Relaxed structures: I-42d AgInS2(101) on I41/amd ZrSiO4(100)

2 cells of AgInS2(101) on 2 of ZrSiO4(100), with [010] along [001]; the film is strained by +4.2% and +1.9% in the plane and −3.8% along its normal. The learned potential PET-MAD placed the film on the substrate, for up to three pairs of terminations. DFT then relaxed up to 6 Å on each side of the interface, with the rest of the substrate held and the rest of the film rigid, and the same atoms of each slab alone.

The interface (20 Ag, 20 In, 96 O, 40 S, 24 Si and 24 Zr atoms), relaxed in r2SCAN+rVV10:
224
Lattice="5.9897 0 0 0 13.211 0 0 0 57.6" pbc="T T F"
O 4.749 3.301 6.92
O 5.731 6.604 6.918
O 4.749 9.906 6.92
O 5.731 13.209 6.918
O 3.387 1.187 7.964
O 1.107 2.111 7.963
Si 5.958 3.301 7.977
O 1.106 4.492 7.961
O 3.385 5.413 7.961
Si 4.524 6.603 7.978
O 3.387 7.793 7.964
O 1.107 8.716 7.963
Si 5.958 9.906 7.977
O 1.106 11.097 7.961
O 3.385 12.019 7.961
Si 4.524 13.208 7.978
Zr 3.065 3.301 8.139
Zr 1.425 6.603 8.138
Zr 3.065 9.906 8.139
Zr 1.425 13.209 8.138
O 4.981 3.302 9.326
O 5.503 6.604 9.325
O 4.981 9.907 9.326
O 5.503 13.209 9.325
O 1.899 -0.001 10.176
O 2.592 3.302 10.175
O 1.899 6.604 10.176
O 2.592 9.908 10.175
Si 2.987 -0.001 11.392
Zr 5.971 0 11.389
O 4.055 1.22 11.396
O 0.436 2.082 11.396
Si 1.505 3.302 11.393
Zr 4.512 3.303 11.389
O 0.436 4.522 11.397
O 4.056 5.385 11.397
Si 2.987 6.604 11.392
Zr 5.971 6.605 11.389
O 4.055 7.825 11.396
O 0.436 8.687 11.396
Si 1.505 9.907 11.393
Zr 4.512 9.908 11.389
O 0.436 11.127 11.397
O 4.056 11.99 11.397
O 1.922 0 12.611
O 2.571 3.303 12.611
O 1.922 6.606 12.611
O 2.571 9.908 12.611
O 5.565 0 13.477
O 4.917 3.303 13.477
O 5.565 6.606 13.477
O 4.917 9.908 13.477
Zr 1.497 0 14.695
Si 4.492 0 14.695
O 3.419 1.218 14.695
O 1.073 2.085 14.695
Si 0 3.303 14.695
Zr 2.995 3.303 14.695
O 1.073 4.521 14.695
O 3.419 5.387 14.695
Zr 1.497 6.606 14.695
Si 4.492 6.606 14.695
O 3.419 7.824 14.695
O 1.073 8.69 14.695
Si 0 9.908 14.695
Zr 2.995 9.908 14.695
O 1.073 11.126 14.695
O 3.419 11.993 14.695
O 5.565 0 15.914
O 4.917 3.303 15.914
O 5.565 6.606 15.914
O 4.917 9.908 15.914
O 1.922 0 16.78
O 2.571 3.303 16.78
O 1.922 6.606 16.78
O 2.571 9.908 16.78
Zr 0 0 17.998
Si 2.995 0 17.998
O 4.068 1.218 17.998
O 0.424 2.085 17.998
Si 1.497 3.303 17.998
Zr 4.492 3.303 17.998
O 0.424 4.521 17.998
O 4.068 5.387 17.998
Zr 0 6.606 17.998
Si 2.995 6.606 17.998
O 4.068 7.824 17.998
O 0.424 8.69 17.998
Si 1.497 9.908 17.998
Zr 4.492 9.908 17.998
O 0.424 11.126 17.998
O 4.068 11.993 17.998
O 1.922 0 19.216
O 2.571 3.303 19.216
O 1.922 6.606 19.216
O 2.571 9.908 19.216
O 5.565 0 20.083
O 4.917 3.303 20.083
O 5.565 6.606 20.083
O 4.917 9.908 20.083
Zr 1.515 -0.001 21.308
Si 4.507 0 21.313
O 3.425 1.212 21.282
O 1.06 2.083 21.303
Zr 2.979 3.287 21.296
Si 5.971 3.298 21.312
O 1.05 4.522 21.327
O 3.408 5.384 21.294
Zr 1.49 6.613 21.276
Si 4.467 6.607 21.269
O 3.409 7.828 21.269
O 1.068 8.698 21.304
Zr 2.986 9.914 21.32
Si 5.98 9.911 21.313
O 1.068 11.128 21.323
O 3.44 11.986 21.31
O 5.578 0.013 22.545
O 4.86 3.267 22.503
O 5.547 6.641 22.483
O 4.902 9.887 22.534
O 1.901 6.695 23.336
O 2.007 0.003 23.362
O 2.519 3.218 23.392
O 2.602 9.904 23.435
O 0.316 4.516 24.374
O 3.998 5.411 24.483
Zr 5.93 6.571 24.48
O 0.338 2.097 24.645
Si 1.398 3.324 24.578
Zr 4.373 3.281 24.586
Si 2.912 6.612 24.606
O 0.432 8.646 24.589
Zr 4.511 9.89 24.638
O 0.431 11.08 24.552
Zr 0.089 13.197 24.62
O 4.053 7.789 24.705
Si 1.526 9.875 24.673
Si 2.99 13.176 24.688
O 4.042 1.209 24.779
O 4.141 11.999 24.772
O 1.736 6.412 25.736
O 2.386 3.486 25.834
O 1.813 13.093 25.762
O 2.62 9.832 25.883
S 4.858 4.23 26.98
S 5.644 9.683 27.227
In 2.434 5.051 27.409
S 5.978 0.56 27.716
S 3.535 7.18 28.084
In 2.061 9.149 28.053
In 5.014 11.684 28.402
In 5.343 2.708 28.81
Ag 1.868 0.28 29.449
S 1.053 4.432 29.41
S 2.921 11.135 29.408
Ag 5.443 6.456 29.661
S 0.691 8.552 30.331
S 3.601 1.923 30.384
Ag 5.075 10.35 31.035
Ag 2.431 3.881 31.537
S 3.659 6.045 31.633
S 0.473 12.538 31.607
In 5.027 1.221 32.294
In 2.032 7.827 32.294
S 0.399 3.229 32.881
S 3.394 9.835 32.881
In 5.025 5.23 33.485
In 2.03 11.835 33.485
S 3.472 0.566 34.116
S 0.477 7.171 34.116
Ag 2.115 2.646 34.715
Ag 5.11 9.251 34.715
S 3.549 4.65 35.394
S 0.554 11.255 35.394
Ag 5.111 0.059 36.054
Ag 2.116 6.665 36.054
S 0.487 2.13 36.664
S 3.482 8.736 36.664
In 5.027 4.062 37.303
In 2.032 10.668 37.303
S 0.399 6.07 37.89
S 3.394 12.676 37.89
In 2.03 1.465 38.494
In 5.025 8.071 38.494
S 3.472 3.406 39.125
S 0.477 10.012 39.125
Ag 2.115 5.487 39.723
Ag 5.11 12.092 39.723
S 0.554 0.885 40.403
S 3.549 7.49 40.403
Ag 5.111 2.9 41.062
Ag 2.116 9.506 41.062
S 0.487 4.971 41.673
S 3.482 11.577 41.673
In 2.032 0.298 42.312
In 5.027 6.903 42.312
S 3.394 2.306 42.898
S 0.399 8.911 42.898
In 2.03 4.306 43.502
In 5.025 10.912 43.502
S 3.472 6.247 44.133
S 0.477 12.853 44.133
Ag 5.11 1.722 44.731
Ag 2.115 8.328 44.731
S 0.554 3.726 45.411
S 3.549 10.332 45.411
Ag 5.111 5.741 46.071
Ag 2.116 12.347 46.071
S 3.509 1.153 46.677
S 0.514 7.758 46.677
In 2.007 3.031 47.297
In 5.002 9.637 47.297
S 3.34 5.065 47.855
S 0.346 11.67 47.855
In 4.934 0.419 48.611
In 1.939 7.024 48.611
S 0.347 2.483 49.098
S 3.342 9.088 49.098
Ag 5.325 4.952 49.312
Ag 2.33 11.558 49.312
Ag 2.073 1.182 50.087
Ag 5.068 7.787 50.087
S 0.849 6.343 50.674
S 3.843 12.948 50.674

The strained slab of I-42d AgInS2(101) alone (20 Ag, 20 In and 40 S atoms), relaxed in r2SCAN+rVV10:
80
Lattice="5.9897 0 0 0 13.211 0 0 0 38.4" pbc="T T F"
S 3.417 3.307 7.239
S 0.421 9.912 7.241
S 0.416 0.669 8.151
S 3.41 7.275 8.152
In 2.403 5.086 8.459
In 5.396 11.691 8.459
In 5.012 2.559 8.915
In 2.017 9.166 8.917
S 0.36 4.582 9.701
S 3.352 11.192 9.701
Ag 1.928 0.12 10.108
Ag 4.926 6.72 10.104
S 3.588 1.907 10.879
S 0.592 8.512 10.879
Ag 2.085 3.858 11.503
Ag 5.078 10.465 11.5
S 3.486 5.923 12.132
S 0.49 12.529 12.133
In 5.016 1.218 12.781
In 2.021 7.824 12.781
S 0.388 3.227 13.368
S 3.383 9.832 13.368
In 5.014 5.227 13.972
In 2.019 11.833 13.972
S 3.461 0.563 14.603
S 0.466 7.168 14.603
Ag 2.103 2.643 15.201
Ag 5.098 9.249 15.201
S 3.538 4.647 15.881
S 0.543 11.252 15.881
Ag 5.1 0.057 16.54
Ag 2.105 6.662 16.54
S 0.475 2.128 17.151
S 3.47 8.733 17.151
In 5.016 4.059 17.789
In 2.021 10.665 17.789
S 0.388 6.068 18.376
S 3.383 12.673 18.376
In 2.019 1.463 18.98
In 5.014 8.068 18.98
S 3.461 3.404 19.611
S 0.466 10.009 19.611
Ag 2.103 5.484 20.209
Ag 5.098 12.09 20.209
S 0.543 0.882 20.889
S 3.538 7.488 20.889
Ag 5.1 2.897 21.549
Ag 2.105 9.503 21.549
S 0.475 4.969 22.159
S 3.47 11.574 22.159
In 2.021 0.295 22.798
In 5.016 6.901 22.798
S 3.383 2.303 23.385
S 0.388 8.909 23.385
In 2.019 4.304 23.989
In 5.014 10.909 23.989
S 3.461 6.245 24.619
S 0.466 12.85 24.619
Ag 5.098 1.72 25.218
Ag 2.103 8.325 25.218
S 0.543 3.723 25.898
S 3.538 10.329 25.898
Ag 5.1 5.739 26.557
Ag 2.105 12.344 26.557
S 3.498 1.15 27.163
S 0.503 7.756 27.163
In 1.996 3.028 27.784
In 4.991 9.634 27.784
S 3.329 5.062 28.341
S 0.334 11.667 28.341
In 4.923 0.416 29.097
In 1.928 7.022 29.097
S 0.336 2.48 29.584
S 3.33 9.085 29.584
Ag 5.313 4.949 29.798
Ag 2.318 11.555 29.798
Ag 2.061 1.179 30.573
Ag 5.056 7.784 30.573
S 0.837 6.34 31.16
S 3.832 12.946 31.16

The interface (20 Ag, 20 In, 96 O, 40 S, 24 Si and 24 Zr atoms), relaxed in r2SCAN+rVV10:
224
Lattice="5.9897 0 0 0 13.211 0 0 0 57.6" pbc="T T F"
O 4.749 3.301 6.668
O 5.731 6.604 6.667
O 4.749 9.906 6.668
O 5.731 13.209 6.667
O 3.387 1.187 7.713
O 1.107 2.111 7.711
Si 5.958 3.301 7.726
O 1.106 4.492 7.71
O 3.385 5.413 7.71
Si 4.524 6.603 7.726
O 3.387 7.793 7.713
O 1.107 8.716 7.711
Si 5.958 9.906 7.726
O 1.106 11.097 7.71
O 3.385 12.019 7.71
Si 4.524 13.208 7.726
Zr 3.065 3.301 7.888
Zr 1.425 6.603 7.887
Zr 3.065 9.906 7.888
Zr 1.425 13.209 7.887
O 4.981 3.302 9.075
O 5.503 6.604 9.074
O 4.981 9.907 9.075
O 5.503 13.209 9.074
O 1.899 -0.001 9.925
O 2.592 3.302 9.924
O 1.899 6.604 9.925
O 2.592 9.908 9.924
Si 2.987 -0.001 11.141
Zr 5.971 0 11.138
O 4.055 1.22 11.145
O 0.436 2.082 11.145
Si 1.505 3.302 11.141
Zr 4.512 3.303 11.138
O 0.436 4.522 11.146
O 4.056 5.385 11.146
Si 2.987 6.604 11.141
Zr 5.971 6.605 11.138
O 4.055 7.825 11.145
O 0.436 8.687 11.145
Si 1.505 9.907 11.141
Zr 4.512 9.908 11.138
O 0.436 11.127 11.146
O 4.056 11.99 11.146
O 1.922 0 12.36
O 2.571 3.303 12.36
O 1.922 6.606 12.36
O 2.571 9.908 12.36
O 5.565 0 13.226
O 4.917 3.303 13.226
O 5.565 6.606 13.226
O 4.917 9.908 13.226
Zr 1.497 0 14.444
Si 4.492 0 14.444
O 3.419 1.218 14.444
O 1.073 2.085 14.444
Si 0 3.303 14.444
Zr 2.995 3.303 14.444
O 1.073 4.521 14.444
O 3.419 5.387 14.444
Zr 1.497 6.606 14.444
Si 4.492 6.606 14.444
O 3.419 7.824 14.444
O 1.073 8.69 14.444
Si 0 9.908 14.444
Zr 2.995 9.908 14.444
O 1.073 11.126 14.444
O 3.419 11.993 14.444
O 5.565 0 15.662
O 4.917 3.303 15.662
O 5.565 6.606 15.662
O 4.917 9.908 15.662
O 1.922 0 16.529
O 2.571 3.303 16.529
O 1.922 6.606 16.529
O 2.571 9.908 16.529
Zr 0 0 17.747
Si 2.995 0 17.747
O 4.068 1.218 17.747
O 0.424 2.085 17.747
Si 1.497 3.303 17.747
Zr 4.492 3.303 17.747
O 0.424 4.521 17.747
O 4.068 5.387 17.747
Zr 0 6.606 17.747
Si 2.995 6.606 17.747
O 4.068 7.824 17.747
O 0.424 8.69 17.747
Si 1.497 9.908 17.747
Zr 4.492 9.908 17.747
O 0.424 11.126 17.747
O 4.068 11.993 17.747
O 1.922 0 18.965
O 2.571 3.303 18.965
O 1.922 6.606 18.965
O 2.571 9.908 18.965
O 5.565 0 19.832
O 4.917 3.303 19.832
O 5.565 6.606 19.832
O 4.917 9.908 19.832
O 1.073 2.087 21.041
Si 5.988 3.301 21.045
O 3.428 5.379 21.044
Zr 1.505 6.606 21.038
Si 4.489 6.604 21.04
O 3.426 7.827 21.037
O 1.067 8.688 21.033
Si 0.004 9.91 21.037
Zr 2.982 9.913 21.048
O 1.073 11.128 21.042
Zr 1.514 0.003 21.064
Si 4.524 0.002 21.082
O 3.443 1.222 21.066
Zr 2.978 3.296 21.057
O 1.064 4.521 21.05
O 3.443 11.993 21.075
O 5.62 0.011 22.289
O 4.911 3.299 22.272
O 5.58 6.607 22.25
O 4.914 9.898 22.257
O 1.987 0.035 23.133
O 2.524 3.297 23.144
O 1.935 6.609 23.085
O 2.516 9.889 23.111
Zr 4.474 3.302 24.303
O 4.073 5.409 24.339
Zr 0 6.608 24.287
O 4.068 7.809 24.331
Zr 4.479 9.905 24.275
O 4.167 12.005 24.321
Si 3.07 0.005 24.369
O 4.16 1.218 24.404
Si 2.948 6.608 24.386
Zr 0.15 13.206 24.443
O 0.456 2.108 24.538
Si 1.556 3.315 24.482
O 0.387 4.487 24.491
O 0.399 8.716 24.493
Si 1.559 9.895 24.455
O 0.442 11.089 24.484
O 1.724 6.596 25.455
O 2.778 9.922 25.519
O 2.76 3.362 25.566
O 2.008 13.135 25.562
S 5.575 13.126 27.13
Ag 3.509 11.844 27.158
S 3.97 6.746 27.272
Ag 2.128 5.082 27.407
Ag 4.798 2.009 28.258
Ag 2.027 7.88 28.304
S 0.22 4.018 28.547
S 2.614 10.384 28.849
In 1.224 12.53 28.945
In 4.809 5.954 29.36
S 2.802 1.227 29.587
S 0.096 8.015 29.921
In 1.655 3.24 30.425
In 4.55 9.979 30.388
S 3.146 5.146 31.036
S 5.961 11.919 31.017
Ag 4.475 0.744 31.469
Ag 1.765 7.166 31.654
S 0.157 2.576 32.288
S 3.152 9.182 32.288
Ag 4.714 4.592 32.948
Ag 1.719 11.197 32.948
S 3.085 0.057 33.558
S 0.09 6.663 33.558
In 1.635 1.989 34.197
In 4.63 8.595 34.197
S 2.997 3.997 34.784
S 0.002 10.603 34.784
In 1.633 5.998 35.388
In 4.628 12.603 35.388
S 0.08 1.333 36.018
S 3.075 7.939 36.018
Ag 4.712 3.414 36.617
Ag 1.718 10.019 36.617
S 0.157 5.418 37.297
S 3.152 12.023 37.297
Ag 1.719 0.827 37.956
Ag 4.714 7.433 37.956
S 3.085 2.898 38.566
S 0.09 9.504 38.566
In 1.635 4.83 39.205
In 4.63 11.436 39.205
S 0.002 0.233 39.792
S 2.997 6.838 39.792
In 4.628 2.233 40.396
In 1.633 8.839 40.396
S 0.08 4.175 41.027
S 3.075 10.78 41.027
Ag 4.712 6.255 41.625
Ag 1.718 12.86 41.625
S 3.152 1.653 42.305
S 0.157 8.258 42.305
Ag 1.719 3.668 42.965
Ag 4.714 10.274 42.965
S 3.085 5.739 43.575
S 0.09 12.345 43.575
In 4.63 1.066 44.214
In 1.635 7.671 44.214
S 0.002 3.074 44.8
S 2.997 9.679 44.8
In 4.628 5.074 45.404
In 1.633 11.68 45.404
S 3.075 0.41 46.035
S 0.08 7.016 46.035
Ag 1.685 2.473 46.692
Ag 4.679 9.078 46.692
S 3.192 4.422 47.31
S 0.197 11.028 47.31
Ag 1.528 6.222 48.052
Ag 4.523 12.828 48.052
S 5.949 1.749 48.488
S 2.954 8.354 48.488
In 4.619 3.777 49.276
In 1.624 10.382 49.276
In 2.004 1.248 49.729
In 4.999 7.854 49.729
S 0.03 5.668 50.026
S 3.025 12.274 50.026
S 3.019 3.028 50.946
S 0.024 9.634 50.946

The strained slab of I-42d AgInS2(101) alone (20 Ag, 20 In and 40 S atoms), relaxed in r2SCAN+rVV10:
80
Lattice="5.9897 0 0 0 13.211 0 0 0 38.4" pbc="T T F"
S 3.407 6.589 7.231
S 0.412 13.193 7.232
Ag 1.633 5.154 7.825
Ag 4.627 11.761 7.827
Ag 4.917 1.408 8.587
Ag 1.918 8.009 8.587
S 5.903 3.869 8.838
S 2.908 10.473 8.839
In 4.491 5.931 9.306
In 1.495 12.535 9.306
S 2.9 1.304 10.011
S 5.895 7.909 10.014
In 1.582 3.329 10.635
In 4.577 9.936 10.636
S 3.076 5.215 11.254
S 0.081 11.821 11.255
Ag 4.638 0.649 11.778
Ag 1.646 7.252 11.781
S 0.144 2.588 12.51
S 3.139 9.193 12.51
Ag 4.7 4.603 13.17
Ag 1.706 11.209 13.17
S 3.071 0.069 13.78
S 0.076 6.674 13.78
In 1.621 2.001 14.419
In 4.616 8.606 14.419
S 2.983 4.009 15.006
S 5.978 10.614 15.006
In 1.62 6.009 15.61
In 4.614 12.615 15.61
S 0.067 1.345 16.241
S 3.062 7.95 16.241
Ag 4.699 3.425 16.839
Ag 1.704 10.031 16.839
S 0.144 5.429 17.519
S 3.139 12.034 17.519
Ag 1.706 0.839 18.178
Ag 4.7 7.444 18.178
S 3.071 2.91 18.789
S 0.076 9.515 18.789
In 1.621 4.842 19.427
In 4.616 11.447 19.427
S 5.978 0.244 20.014
S 2.983 6.85 20.014
In 4.614 2.245 20.618
In 1.62 8.85 20.618
S 0.067 4.186 21.249
S 3.062 10.791 21.249
Ag 4.699 6.266 21.848
Ag 1.704 12.872 21.848
S 3.139 1.664 22.527
S 0.144 8.27 22.527
Ag 1.706 3.68 23.187
Ag 4.7 10.285 23.187
S 3.071 5.751 23.797
S 0.076 12.356 23.797
In 4.616 1.077 24.436
In 1.621 7.683 24.436
S 5.978 3.085 25.023
S 2.983 9.691 25.023
In 4.614 5.086 25.627
In 1.62 11.691 25.627
S 3.062 0.421 26.258
S 0.067 7.027 26.258
Ag 1.671 2.484 26.914
Ag 4.666 9.089 26.914
S 3.178 4.434 27.532
S 0.183 11.039 27.532
Ag 1.514 6.233 28.275
Ag 4.509 12.839 28.275
S 5.935 1.76 28.71
S 2.94 8.366 28.71
In 4.605 3.788 29.498
In 1.61 10.394 29.498
In 1.99 1.26 29.951
In 4.985 7.865 29.951
S 0.016 5.68 30.249
S 3.011 12.285 30.249
S 3.005 3.04 31.169
S 0.01 9.645 31.169
